Relaxed point defects in SbH3K5I (Pmc21)

Each is one defect in a periodic cell, named by the atoms that it adds and removes. Nearby atoms may have rearranged, and its site needn't be the most stable one. Unless it was free, the lattice is the bulk crystal's, which may come from another functional.

One K vacancy (H18I6K29Sb6, charge -1), relaxed in r2SCAN+rVV10:
59
Lattice="0 -7.6099 7.6079 -10.2651 0 -7.6079 10.2651 -7.6099 -7.6079" pbc="T T T"
K 0.07 -5.831 -11.54
Sb -0.054 -9.472 -11.364
H -2.622 -5.705 -11.436
H -0.213 -10.736 -10.168
K 2.825 -7.633 -9.728
K -2.769 -7.587 -9.503
K 7.507 -7.591 -9.492
K -2.692 -3.799 -9.544
H -7.607 -2.067 -7.765
Sb -0.129 -13.347 -7.695
H 2.664 -9.557 -7.638
H -2.688 -9.505 -7.614
K 0.006 -9.548 -7.601
H 7.695 -9.495 -7.594
Sb -0.013 -5.81 -7.625
I -5.131 -5.681 -7.616
I 5.095 -5.706 -7.612
H -0.024 -12.129 -6.449
H -0.038 -4.538 -6.42
K 2.773 -11.662 -5.777
K 2.747 -7.695 -5.752
K -2.744 -11.427 -5.737
K 7.569 -11.423 -5.734
K -2.793 -7.631 -5.693
K 7.434 -7.63 -5.693
K -2.744 -3.823 -5.72
K -7.451 -3.584 -5.672
H 2.668 -5.752 -3.868
H 7.595 -13.314 -3.824
I -5.131 -9.539 -3.793
I 5.095 -9.527 -3.819
Sb -0.013 -9.402 -3.818
H -7.591 -5.672 -3.795
H -2.624 -5.706 -3.821
K 0.014 -5.694 -3.809
H 2.64 -13.158 -3.669
I -5.029 -2.002 -3.71
H -0.005 -10.715 -2.666
H 0.027 -3.024 -2.592
K 2.716 -3.846 -1.972
K 7.431 -11.4 -1.927
K 2.688 -11.35 -1.874
K -2.784 -7.58 -1.886
K 2.772 -7.588 -1.883
K -7.541 -3.792 -1.928
K -2.618 -3.772 -1.9
K -7.474 -7.555 -1.658
I -5.041 -5.592 -0.086
H -2.662 -9.529 -0.013
H 2.652 -9.476 0.041
Sb 0.002 -5.844 -0.021
K -0.015 -9.515 0.052
K 0.103 -1.77 0.171
H 0.067 -4.521 1.118
K 2.733 -11.428 1.88
K -2.907 -7.629 1.914
K 2.79 -7.579 1.979
Sb 0.012 -9.399 3.778
K 0.011 -5.676 3.786

One Sb vacancy (H18I6K30Sb5, charge -1), relaxed in r2SCAN+rVV10:
59
Lattice="0 -7.6099 7.6079 -10.2651 0 -7.6079 10.2651 -7.6099 -7.6079" pbc="T T T"
Sb -0.013 -9.516 -11.681
K -0.075 -5.773 -11.602
H -2.735 -5.678 -11.499
H -0.06 -10.501 -10.236
K -2.694 -7.628 -9.659
K 2.394 -7.521 -9.57
K 7.407 -7.517 -9.501
H -0.266 -6.62 -8.929
Sb -0.064 -13.35 -7.703
H -2.721 -9.451 -7.665
H 7.574 -9.48 -7.653
H 2.567 -9.398 -7.671
K -0.082 -9.367 -7.63
I -4.922 -5.618 -7.617
H -7.578 -1.843 -7.618
H -0.089 -12.049 -6.526
H 0.153 -4.417 -6.388
K 7.53 -11.391 -5.764
K 7.347 -7.574 -5.787
K -7.445 -3.777 -5.76
K -2.747 -11.315 -5.681
K 2.569 -11.323 -5.712
K -2.467 -3.691 -5.653
K -2.692 -7.606 -5.65
K 2.713 -7.613 -5.626
I 5.111 -9.546 -3.853
H 2.594 -13.272 -3.843
H 7.584 -13.265 -3.845
Sb 0.013 -9.4 -3.826
K 0.067 -5.651 -3.832
H -7.573 -5.622 -3.824
H -2.607 -5.628 -3.828
H 2.74 -5.616 -3.796
I -5.138 -1.861 -3.804
I -5.095 -9.445 -3.749
H 0.067 -3.022 -2.795
K -2.308 -11.461 -1.87
K 7.427 -11.391 -1.92
K 2.486 -11.324 -1.946
K -2.6 -7.634 -1.936
K 2.755 -7.58 -1.921
K -7.469 -7.507 -1.888
K -2.719 -3.758 -1.939
K 2.865 -3.75 -1.883
K -7.553 -3.713 -1.936
I 4.919 -13.25 -0.048
H -2.58 -9.5 0.021
H 2.737 -9.446 0.022
Sb 0.059 -5.721 -0.045
I -5.13 -5.619 -0.027
K -0.003 -1.87 -0.046
K 0.072 -9.397 0.18
H 0.051 -4.448 1.153
K -7.45 -7.566 1.881
K -2.792 -7.566 1.883
K 2.922 -7.518 1.9
K 2.658 -11.252 1.993
K 0.003 -5.588 3.773
Sb 0.011 -9.137 3.912

One H vacancy (H17I6K30Sb6, charge +1), loosely relaxed in r2SCAN+rVV10:
59
Lattice="0 -7.6099 7.6079 -10.2651 0 -7.6079 10.2651 -7.6099 -7.6079" pbc="T T T"
H -2.661 -5.705 -11.425
K -0.028 -5.692 -11.378
Sb 0.08 -9.412 -11.329
H -0.008 -10.753 -10.213
K 2.806 -7.469 -9.597
K -2.829 -7.598 -9.5
K 7.535 -7.585 -9.495
K -2.741 -3.797 -9.532
Sb 0.058 -5.904 -7.66
Sb 0.059 -13.347 -7.616
K -0.161 -9.567 -7.602
H -2.738 -9.539 -7.625
H 7.603 -9.507 -7.601
I 5.116 -5.762 -7.585
I -5.114 -5.676 -7.613
H -7.616 -1.905 -7.61
H -0.025 -12.118 -6.374
H 0.111 -4.663 -6.431
K -7.509 -3.837 -5.762
K -2.805 -11.427 -5.711
K 7.551 -11.431 -5.728
K -2.806 -7.614 -5.686
K 7.55 -7.624 -5.696
K -2.742 -3.812 -5.712
K 2.721 -11.528 -5.629
K 2.78 -7.47 -5.531
I 5.114 -9.526 -3.895
Sb 0.045 -9.375 -3.895
H -7.625 -5.749 -3.863
H 2.639 -13.303 -3.817
H 7.588 -13.307 -3.818
I -5.117 -9.527 -3.788
H -2.664 -5.691 -3.81
K -0.02 -5.644 -3.754
H 2.647 -5.636 -3.761
I -5.153 -1.911 -3.725
H 0.102 -10.666 -2.716
H 0.012 -3.057 -2.617
K -7.519 -3.928 -2.076
K 2.765 -11.364 -1.893
K 7.469 -11.415 -1.94
K -7.48 -7.635 -1.917
K -2.784 -7.576 -1.882
K 2.784 -7.56 -1.854
K -2.724 -3.788 -1.919
K 2.753 -3.778 -1.896
K 0.001 -9.553 0.022
H -2.648 -9.529 -0.017
H 2.653 -9.52 -0.015
Sb -0.012 -5.81 -0.012
I -5.168 -5.612 -0.011
K 0.002 -1.924 0.014
H 0.008 -4.535 1.185
K 2.758 -11.371 1.917
K -7.465 -7.662 1.891
K -2.821 -7.633 1.915
K 2.798 -7.643 1.9
Sb -0.003 -9.41 3.775
K -0.023 -5.73 3.777

One interstitial K atom (H18I6K31Sb6, charge +1), relaxed in r2SCAN+rVV10:
61
Lattice="0 -7.6099 7.6079 -10.2651 0 -7.6079 10.2651 -7.6099 -7.6079" pbc="T T T"
Sb -0.102 -9.434 -11.461
H -2.806 -5.757 -11.486
K -0.164 -5.706 -11.432
H 0.053 -10.674 -10.237
K -2.866 -3.823 -9.559
K 2.461 -7.656 -9.47
K 7.635 -7.668 -9.475
K -2.936 -7.632 -9.534
Sb -0.082 -13.455 -7.659
H -7.669 -1.963 -7.665
H -2.768 -9.532 -7.629
K -0.141 -9.516 -7.56
H 2.516 -9.545 -7.637
Sb -0.121 -5.84 -7.646
I -5.207 -5.716 -7.641
H -0.223 -12.186 -6.463
H -0.078 -4.551 -6.469
K -2.934 -11.453 -5.765
K 2.433 -11.429 -5.807
K 7.357 -7.686 -5.75
K -2.83 -3.842 -5.762
K -7.781 -0.117 -5.757
K 2.754 -7.669 -5.721
K -2.894 -7.639 -5.705
K -7.5 -3.837 -5.747
I 5.045 -9.791 -3.857
H 2.617 -5.755 -3.874
H 2.506 -13.333 -3.842
K 5.049 -13.347 -3.837
H 7.599 -13.338 -3.842
I -5.212 -9.553 -3.832
Sb -0.116 -9.418 -3.848
H -7.614 -5.698 -3.814
H -2.762 -5.697 -3.819
K -0.069 -5.715 -3.826
I -5.208 -1.71 -3.809
H -0.188 -10.706 -2.669
H -0.081 -3.11 -2.669
K -2.861 -3.81 -1.958
K 2.697 -3.844 -1.974
K 2.452 -11.369 -1.918
K 7.651 -11.362 -1.908
K -7.493 -7.625 -1.915
K -2.879 -7.611 -1.911
K 2.724 -7.62 -1.925
K -7.515 -3.809 -1.919
I 5.046 -13.352 -0.262
H -2.714 -9.559 -0.053
Sb -0.033 -5.839 -0.062
K -0.032 -2.019 -0.074
K -0.07 -9.562 -0.023
H 2.579 -9.543 -0.031
H -2.683 -1.956 -0.047
I -5.204 -5.734 0.2
H 0.06 -4.585 1.155
K 2.697 -11.465 1.844
K -2.638 -7.729 1.845
K -2.595 -3.823 1.793
K 2.731 -7.659 1.882
Sb -0.021 -9.445 3.746
K 0.008 -5.694 3.794

One interstitial Sb atom (H18I6K30Sb7, charge +1), loosely relaxed in r2SCAN+rVV10:
61
Lattice="0 -7.6099 7.6079 -10.2651 0 -7.6079 10.2651 -7.6099 -7.6079" pbc="T T T"
Sb 0.122 -9.717 -11.261
K 0.004 -5.659 -11.299
H -2.588 -5.462 -11.125
H 0.474 -10.992 -10.063
K -2.479 -7.715 -9.639
K 2.786 -7.658 -9.529
K 7.411 -7.497 -9.467
Sb 0.065 -13.512 -7.802
I -5.074 -5.839 -7.838
H -7.436 -2.013 -7.652
H 2.749 -9.668 -7.649
H -2.535 -9.629 -7.633
K 0.086 -9.617 -7.632
Sb 0.018 -5.864 -7.623
H 0.332 -12.27 -6.571
H 7.301 -6.894 -6.464
H -0.036 -4.579 -6.437
Sb 8.803 -7.662 -6.158
K -2.448 -11.606 -5.805
K 2.669 -7.776 -5.822
K -2.783 -7.747 -5.794
K -2.77 -3.882 -5.797
K 2.921 -11.488 -5.682
K -7.371 -3.92 -5.737
K -7.575 -0.158 -5.668
K 7.697 -11.262 -5.614
K 5.42 -6.074 -4.291
H 2.64 -13.388 -3.855
I -5.065 -9.822 -3.938
Sb 0.022 -9.466 -3.868
H -2.636 -5.789 -3.892
K 0.042 -5.823 -3.888
H 2.805 -5.797 -3.909
H 7.686 -13.304 -3.821
I 5.16 -9.481 -3.835
H -7.462 -5.832 -3.846
I -5.051 -1.921 -3.795
H 0.085 -3.28 -2.828
H 0.067 -10.647 -2.584
K -2.671 -3.918 -2.078
K 2.727 -11.403 -1.999
K 7.513 -11.403 -1.95
K -7.262 -7.72 -1.952
K -7.258 -3.873 -1.982
K 2.826 -3.9 -1.975
K -2.79 -7.667 -1.944
K 2.681 -7.706 -1.904
K -2.615 -11.302 -1.793
K 0.277 -2.287 -0.278
I 4.997 -13.175 -0.1
H 2.606 -9.56 -0.052
Sb 0.02 -5.849 -0.088
H -2.663 -9.47 0.045
I -5.016 -5.665 0.002
K -0.025 -9.516 0.057
H 0.092 -4.622 1.158
K 2.594 -11.441 1.774
K 2.89 -7.717 1.851
K -2.766 -7.598 1.911
K 0.1 -5.777 3.733
Sb 0.005 -9.463 3.776

One interstitial Sb atom (H18I6K30Sb7, charge +3), relaxed in r2SCAN+rVV10:
61
Lattice="0 -7.6099 7.6079 -10.2651 0 -7.6079 10.2651 -7.6099 -7.6079" pbc="T T T"
Sb 1.931 -7.584 -13.25
Sb 0.162 -9.268 -11.601
H -2.805 -5.697 -11.384
H 0.178 -8.132 -10.283
K 2.882 -7.68 -9.459
K 7.327 -7.661 -9.516
K -2.724 -3.765 -9.462
K -3 -7.485 -9.388
Sb 0.008 -5.892 -7.668
H 2.635 -9.585 -7.618
H -2.599 -9.538 -7.617
H 7.457 -9.521 -7.594
H -7.944 -1.962 -7.631
I -5.186 -5.418 -7.522
Sb 0.184 -13.572 -7.351
K 0.017 -9.457 -7.356
K -5.37 -1.725 -7.371
H 0.204 -4.525 -6.595
H 0.075 -12.267 -6.196
K 7.324 -11.45 -5.76
K 2.859 -11.43 -5.729
K -2.912 -7.593 -5.65
K 2.825 -7.611 -5.661
K 7.373 -7.611 -5.679
K -2.987 -11.322 -5.57
K -7.705 -3.838 -5.642
K -2.539 -3.83 -5.649
H 2.058 -13.91 -4.373
K 0.01 -5.777 -3.882
I -5.155 -1.934 -3.909
Sb 0.034 -9.491 -3.789
H -2.622 -5.716 -3.815
H 2.635 -5.708 -3.814
H 7.618 -13.188 -3.672
I 5.084 -9.539 -3.743
H -7.734 -5.667 -3.736
K -0.265 -13.087 -3.6
I -5.183 -9.442 -3.505
H -0.222 -3.161 -2.798
H -0.025 -10.613 -2.448
K 2.495 -3.852 -1.968
K -7.655 -7.56 -1.891
K -2.613 -7.522 -1.887
K -2.906 -3.865 -1.932
K -7.319 -3.838 -1.9
K 7.252 -11.361 -1.848
K 2.78 -7.501 -1.829
K 2.656 -11.281 -1.749
K -0.233 -2.095 -0.238
I 5.089 -13.27 -0.006
I -5.16 -5.847 0.029
H -2.751 -9.465 0.057
K -0.02 -9.412 0.117
H 2.653 -9.435 0.077
Sb -0.054 -5.741 0.083
H -0.159 -4.458 1.28
K 2.785 -11.349 1.996
K 2.824 -7.569 1.985
K -2.687 -7.546 2.034
Sb -0.041 -9.373 3.776
K -0.052 -5.773 3.833

One interstitial Sb atom (H18I6K30Sb7, charge -1), loosely relaxed in r2SCAN+rVV10:
61
Lattice="0 -7.6099 7.6079 -10.2651 0 -7.6079 10.2651 -7.6099 -7.6079" pbc="T T T"
H -2.644 -5.739 -11.482
Sb 0.071 -9.379 -11.424
H -0.01 -10.665 -10.238
K -2.994 -3.863 -9.651
K 2.684 -11.343 -9.485
K -2.716 -7.633 -9.535
K 2.709 -7.521 -9.435
H -2.576 -9.55 -7.662
Sb 0.079 -13.404 -7.601
K 0.004 -9.519 -7.59
H 2.583 -9.438 -7.55
I -5.151 -6.187 -7.64
Sb -0.052 -5.78 -7.631
H -7.487 -1.906 -7.616
H 0.052 -12.111 -6.422
H -0.179 -4.522 -6.423
K -2.679 -11.467 -5.8
K 2.704 -11.35 -5.678
K 7.703 -11.346 -5.699
K -2.703 -7.661 -5.709
K 2.791 -7.594 -5.661
K 7.519 -7.643 -5.707
K -7.136 -3.789 -5.696
K -2.993 -3.872 -5.627
I -5.165 -9.605 -4.32
K 0.012 -13.293 -3.819
H 2.67 -13.264 -3.788
H 7.695 -13.238 -3.755
I 5.137 -9.514 -3.793
Sb -0.068 -9.393 -3.804
H -7.504 -5.677 -3.814
H -2.674 -5.671 -3.797
H 2.635 -5.69 -3.819
K -0.025 -5.612 -3.747
I -5.104 -1.801 -3.281
H -0.088 -10.683 -2.625
H 0.147 -3.023 -2.626
K 2.709 -11.365 -1.917
K 7.526 -11.389 -1.922
K -7.111 -7.57 -1.912
K 2.641 -7.628 -1.905
K -2.984 -7.441 -1.926
K 3.09 -3.795 -1.927
K -2.591 -3.688 -1.866
K 7.642 -15.14 -1.801
H 2.399 -9.552 -0.053
I 5.128 -13.275 -0.001
Sb -4.905 -9.494 -0.004
H -2.977 -9.482 0.001
K -0.211 -9.537 0.015
Sb -0.03 -5.825 -0.016
K 0.194 -1.908 0.032
H -2.414 -1.844 0.041
I -5.091 -5.149 0.05
H 0.119 -4.56 1.181
K 2.584 -11.437 1.827
K 2.631 -7.664 1.873
K -7.148 -7.578 1.912
K -3.015 -7.498 2.047
Sb -0.007 -9.383 3.767
K 0.101 -5.689 3.812

One interstitial Sb atom (H18I6K30Sb7, charge -3), loosely relaxed in r2SCAN+rVV10:
61
Lattice="0 -7.6099 7.6079 -10.2651 0 -7.6079 10.2651 -7.6099 -7.6079" pbc="T T T"
Sb 0.167 -9.363 -11.694
H -2.563 -5.713 -11.531
H 0.147 -10.672 -10.536
K -2.525 -7.604 -9.597
K 2.881 -7.432 -9.61
K -3.094 -3.998 -9.449
H -0.148 -4.546 -8.75
K 0.233 -9.492 -8.085
H 2.996 -9.465 -7.871
I -5.335 -6.101 -7.943
Sb 0.192 -13.334 -7.775
H -2.497 -9.55 -7.759
Sb 0.154 -5.973 -7.727
H -7.4 -1.872 -7.709
H 0.288 -12.005 -6.594
K 3.106 -11.374 -5.861
K 3.177 -7.477 -5.886
K -7.49 -3.818 -5.935
K 7.672 -7.541 -5.823
K -2.305 -11.255 -5.661
K -3.601 -4.214 -5.732
K -2.45 -7.829 -5.621
Sb 0.733 -9.42 -4.868
H -1.457 -3.837 -4.73
I -5.193 -9.699 -4.012
K -0.139 -5.946 -4.021
H -7.428 -5.6 -3.985
H 2.794 -13.231 -3.918
I 5.392 -9.468 -3.892
H 2.614 -5.682 -3.884
K 0.102 -12.942 -3.805
H -3.289 -6.016 -3.79
I -5.074 -1.736 -3.817
H 0.128 -2.804 -2.745
Sb -0.732 -9.449 -2.529
K -2.422 -3.8 -2.313
K 2.42 -11.192 -2.056
K -7.312 -3.759 -2.055
K 2.649 -3.793 -2.065
K 7.643 -15.101 -1.97
K 7.649 -11.376 -2.028
K 2.293 -7.739 -2.047
K -7.211 -7.468 -1.962
K -3.307 -7.703 -1.786
H -2.54 -1.842 -0.169
I 5.335 -13.113 -0.115
Sb -0.025 -5.71 -0.068
K 0.144 -1.78 -0.108
H 2.588 -9.595 0.011
I -4.999 -5.573 0.041
H -3.164 -9.726 0.198
K -0.37 -10.202 0.762
H 0.139 -4.292 0.998
K -2.541 -3.76 1.704
K 2.751 -11.503 1.776
K 2.707 -7.689 1.776
K -7.414 -7.545 1.827
K -2.54 -7.711 1.882
H -2.544 -5.629 3.677
K 0.134 -5.566 3.677
Sb 0.356 -8.914 4.026

One interstitial Sb atom (H18I6K30Sb7, charge +2, atomic moments summing to 0.4 μB), loosely relaxed in r2SCAN+rVV10:
61
Lattice="0 -7.6099 7.6079 -10.2651 0 -7.6079 10.2651 -7.6099 -7.6079" pbc="T T T"
Sb 1.542 -7.564 -13.22
H -2.812 -5.692 -11.378
Sb 0.054 -9.514 -11.276
H -0.171 -8.17 -10.185
K 2.821 -7.713 -9.52
K 7.394 -7.63 -9.482
K -2.782 -3.758 -9.457
K -2.985 -7.531 -9.392
H -7.776 -2.172 -7.849
Sb 0.007 -5.856 -7.672
Sb 0.067 -13.296 -7.575
H 2.661 -9.56 -7.595
H -2.68 -9.495 -7.559
H 7.585 -9.514 -7.58
I -5.184 -5.447 -7.5
K -0.005 -9.499 -7.443
H 0.159 -4.504 -6.577
H -0.125 -12.14 -6.281
K 2.824 -11.494 -5.775
K 7.404 -11.422 -5.708
K 2.848 -7.648 -5.69
K 7.514 -7.618 -5.669
K -2.973 -11.344 -5.618
K -2.887 -7.592 -5.637
K -7.698 -3.764 -5.639
K -2.57 -3.831 -5.646
H 2.076 -13.964 -4.426
K 0.03 -5.761 -3.891
H 2.661 -5.76 -3.865
I 5.096 -9.578 -3.757
Sb 0.038 -9.463 -3.759
H -2.589 -5.705 -3.805
I -5.088 -1.967 -3.827
H 7.591 -13.235 -3.706
H -7.723 -5.661 -3.744
K -0.266 -13.052 -3.604
I -5.172 -9.421 -3.543
H -0.118 -3.14 -2.752
H -0.037 -10.6 -2.431
K 2.6 -3.921 -2.037
K -2.613 -7.511 -1.884
K -7.379 -3.815 -1.882
K -2.792 -3.835 -1.917
K 7.391 -11.366 -1.841
K 2.687 -11.286 -1.762
K -7.676 -7.555 -1.827
K 2.799 -7.538 -1.845
K -0.087 -2.076 -0.208
I 5.094 -13.291 -0.036
I -5.091 -5.759 -0.009
H -2.791 -9.458 0.067
K -0.031 -9.44 0.11
H 2.638 -9.447 0.071
Sb -0.024 -5.768 0.078
K -5.417 -9.173 0.375
H -0.106 -4.479 1.27
K 2.788 -11.373 1.955
K 2.802 -7.567 1.993
K -2.664 -7.543 2.044
Sb -0.016 -9.39 3.764
K -0.055 -5.707 3.896

One interstitial Sb atom (H18I6K30Sb7, charge -2, atomic moments summing to 0.4 μB), loosely relaxed in r2SCAN+rVV10:
61
Lattice="0 -7.6099 7.6079 -10.2651 0 -7.6079 10.2651 -7.6099 -7.6079" pbc="T T T"
Sb 0.141 -9.376 -11.718
H -2.578 -5.699 -11.528
H 0.152 -10.667 -10.544
K -2.6 -7.626 -9.621
K 2.902 -7.451 -9.624
K -3.127 -4 -9.448
H -0.104 -4.533 -8.731
K 0.192 -9.476 -8.136
I -5.324 -6.094 -7.909
Sb 0.198 -13.321 -7.75
H -2.512 -9.557 -7.788
H 2.925 -9.45 -7.849
Sb 0.131 -5.953 -7.737
H -7.387 -1.886 -7.702
H 0.24 -12.001 -6.582
K 3.054 -11.38 -5.89
K 3.182 -7.477 -5.899
K -7.515 -3.829 -5.933
K 7.623 -7.563 -5.823
K -2.363 -11.282 -5.708
K -2.553 -7.798 -5.721
K -3.598 -4.186 -5.721
Sb 0.651 -9.359 -4.869
H -1.47 -3.71 -4.738
I -5.145 -9.663 -4.001
K -0.173 -5.798 -4.023
H -7.411 -5.605 -3.979
H 2.764 -13.207 -3.926
I 5.311 -9.485 -3.89
H 2.601 -5.706 -3.894
K 0.087 -13.148 -3.824
H -3.082 -6.039 -3.786
I -5.081 -1.747 -3.802
H 0.121 -2.797 -2.703
Sb -0.65 -9.531 -2.514
K -2.432 -3.754 -2.291
K 7.635 -11.372 -2.063
K -7.315 -3.757 -2.056
K 2.659 -3.789 -2.061
K 7.65 -15.093 -1.959
K 2.544 -11.231 -2.033
K 2.367 -7.734 -2.034
K -7.183 -7.476 -1.946
K -3.216 -7.691 -1.762
H -2.541 -1.838 -0.159
I 5.323 -13.111 -0.131
Sb -0.018 -5.763 -0.092
K 0.148 -1.78 -0.093
H 2.591 -9.605 0.026
I -5.004 -5.564 0.013
H -3.085 -9.716 0.17
K -0.31 -10.147 0.82
H 0.071 -4.354 0.967
K -2.563 -3.776 1.692
K 2.796 -11.498 1.797
K 2.717 -7.688 1.799
K -7.376 -7.557 1.817
K -2.553 -7.733 1.934
H -2.54 -5.632 3.672
K 0.136 -5.573 3.674
Sb 0.373 -8.904 4.077

One interstitial H atom (H19I6K30Sb6, charge +1), relaxed in r2SCAN+rVV10:
61
Lattice="0 -7.6099 7.6079 -10.2651 0 -7.6079 10.2651 -7.6099 -7.6079" pbc="T T T"
H -2.677 -5.727 -11.426
K -0.043 -5.708 -11.382
Sb 0.052 -9.419 -11.335
H -0.068 -10.777 -10.241
K 2.794 -7.476 -9.614
K -2.855 -7.62 -9.503
K 7.506 -7.623 -9.497
K -2.748 -3.816 -9.532
H 4.478 -10.178 -7.659
Sb 0.049 -5.925 -7.662
Sb 0.039 -13.373 -7.619
H -2.751 -9.56 -7.625
K -0.178 -9.585 -7.608
H 4.021 -9.581 -7.631
H 7.566 -9.55 -7.6
I 5.099 -5.798 -7.586
I -5.127 -5.695 -7.601
H -7.637 -1.918 -7.607
H -0.054 -12.137 -6.383
H 0.124 -4.686 -6.43
K -7.534 -3.859 -5.758
K -2.821 -11.451 -5.712
K 7.536 -11.469 -5.719
K 7.531 -7.656 -5.693
K -2.812 -7.641 -5.682
K -2.747 -3.837 -5.717
K 2.704 -11.557 -5.639
K 2.764 -7.494 -5.514
I 5.097 -9.56 -3.882
Sb 0.035 -9.396 -3.899
H -7.655 -5.763 -3.854
H 2.626 -13.322 -3.826
H 7.562 -13.342 -3.812
I -5.121 -9.535 -3.78
H -2.66 -5.717 -3.813
K -0.017 -5.658 -3.751
H 2.647 -5.654 -3.754
I -5.169 -1.948 -3.746
H 0.108 -10.685 -2.72
H 0.002 -3.082 -2.607
K -7.574 -3.938 -2.075
K 2.76 -11.385 -1.896
K 7.444 -11.446 -1.932
K -7.496 -7.642 -1.911
K -2.785 -7.596 -1.877
K -2.723 -3.81 -1.933
K 2.747 -3.792 -1.89
K 2.766 -7.576 -1.839
H -2.654 -9.554 -0.018
K -0.007 -9.582 0.025
H 2.647 -9.543 -0.008
Sb -0.023 -5.833 -0.004
I -5.177 -5.644 -0.02
K -0.022 -1.945 0.018
H -0.004 -4.558 1.192
K 2.765 -11.392 1.927
K -7.483 -7.676 1.89
K -2.838 -7.662 1.905
K 2.786 -7.655 1.908
Sb -0.018 -9.438 3.782
K -0.043 -5.769 3.775

One interstitial H atom (H19I6K30Sb6, charge -1), loosely relaxed in r2SCAN+rVV10:
61
Lattice="0 -7.6099 7.6079 -10.2651 0 -7.6079 10.2651 -7.6099 -7.6079" pbc="T T T"
Sb 0.009 -9.42 -11.414
K 0.02 -5.761 -11.393
H -2.64 -5.694 -11.389
H 0.01 -10.692 -10.208
K -2.747 -7.627 -9.496
K 2.801 -7.628 -9.498
K 7.6 -7.604 -9.504
K -2.719 -3.773 -9.535
Sb 0.002 -13.492 -7.694
Sb 0.011 -5.825 -7.655
H 7.577 -9.574 -7.631
H -2.645 -9.528 -7.589
H 2.683 -9.531 -7.585
I -5.112 -5.697 -7.6
I 5.139 -5.714 -7.604
H -7.589 -1.963 -7.63
K 0.021 -9.638 -7.487
H 0.01 -4.563 -6.444
H 0.15 -11.782 -5.852
K -2.61 -11.493 -5.752
K 2.792 -11.488 -5.75
K 7.555 -11.43 -5.713
K -2.745 -7.653 -5.68
K 2.776 -7.639 -5.676
K 7.573 -7.615 -5.741
K -7.561 -3.807 -5.704
K -2.748 -3.838 -5.728
H 0.174 -11.179 -5.27
H 2.679 -13.298 -3.783
H 7.582 -13.321 -3.847
I -5.114 -9.546 -3.812
I 5.159 -9.537 -3.796
H -7.584 -5.715 -3.848
H -2.667 -5.706 -3.818
H 2.68 -5.696 -3.809
K 0.004 -5.628 -3.784
I -5.152 -1.934 -3.81
Sb -0.01 -9.101 -3.573
H 0.016 -10.618 -2.701
H -0.003 -3.033 -2.616
K 7.617 -11.458 -1.878
K 2.751 -11.384 -1.909
K -7.616 -7.608 -1.896
K -2.821 -7.572 -1.852
K 2.812 -7.565 -1.858
K -7.614 -3.858 -1.878
K -2.763 -3.799 -1.934
K 2.751 -3.802 -1.92
H -2.68 -9.539 0.01
K 0.006 -9.545 0.026
H 2.691 -9.525 0.008
Sb 0.001 -5.808 -0.015
I -5.135 -5.714 -0.006
K -0.009 -1.895 -0.019
H 0.004 -4.554 1.215
K 2.769 -11.455 1.864
K -7.581 -7.615 1.861
K -2.795 -7.647 1.925
K 2.79 -7.643 1.916
Sb 0.001 -9.515 3.653
K -0.006 -5.755 3.867

One interstitial H atom (H19I6K30Sb6, charge -3), loosely relaxed in r2SCAN+rVV10:
61
Lattice="0 -7.6099 7.6079 -10.2651 0 -7.6079 10.2651 -7.6099 -7.6079" pbc="T T T"
Sb 0.083 -9.436 -11.613
H -2.666 -5.821 -11.556
K 0.034 -5.775 -11.4
H 0.103 -10.532 -10.25
K -2.608 -7.668 -9.584
K 2.654 -7.616 -9.534
K -2.61 -3.948 -9.533
Sb 0.105 -13.43 -7.756
I -5.17 -5.873 -7.82
Sb -0.057 -5.93 -7.764
H -2.673 -9.675 -7.722
H 2.733 -9.588 -7.654
H -7.441 -1.921 -7.686
K 0.019 -9.514 -7.604
H 0.049 -12.23 -6.472
K -7.37 -3.852 -5.855
K -2.694 -11.515 -5.775
K -2.778 -7.774 -5.838
K 7.513 -7.702 -5.805
K 2.697 -7.568 -5.824
K -2.719 -4.15 -5.849
K 2.719 -11.43 -5.686
K 1.71 -3.854 -5.466
H 0.027 -10.976 -5.229
H -0.729 -4.077 -4.393
K -0.144 -6.384 -3.96
H 2.752 -13.368 -3.87
Sb -0.032 -9.775 -3.888
I -5.132 -9.733 -3.857
I 5.142 -9.553 -3.871
H -7.4 -5.602 -3.882
H -3.006 -6.036 -3.836
H 2.545 -5.828 -3.817
I -5.018 -1.916 -3.835
H 0.267 -2.605 -2.716
K -2.236 -3.82 -2.319
K 7.577 -15.153 -1.953
K 7.534 -11.433 -2.034
K 2.655 -3.881 -2.017
K -2.768 -7.755 -1.876
K 2.494 -7.755 -1.925
K -7.23 -7.53 -1.939
K -7.359 -3.795 -1.943
K 2.564 -11.552 -1.765
H -0.152 -7.9 -1.835
H -2.545 -1.928 -0.161
I 5.182 -13.368 -0.084
K 0.137 -1.863 -0.053
I -5.036 -5.676 0.033
Sb 0.08 -5.713 -0.009
H -2.793 -9.626 0.05
K -0.119 -9.621 0.058
H 2.553 -9.628 0.081
H 0.191 -4.345 1.169
K -2.579 -3.838 1.686
K -2.592 -7.658 1.904
K 2.844 -7.679 1.879
K -7.37 -7.647 1.861
H -2.591 -5.636 3.687
K 0.14 -5.441 3.715
Sb 0.227 -8.739 3.992
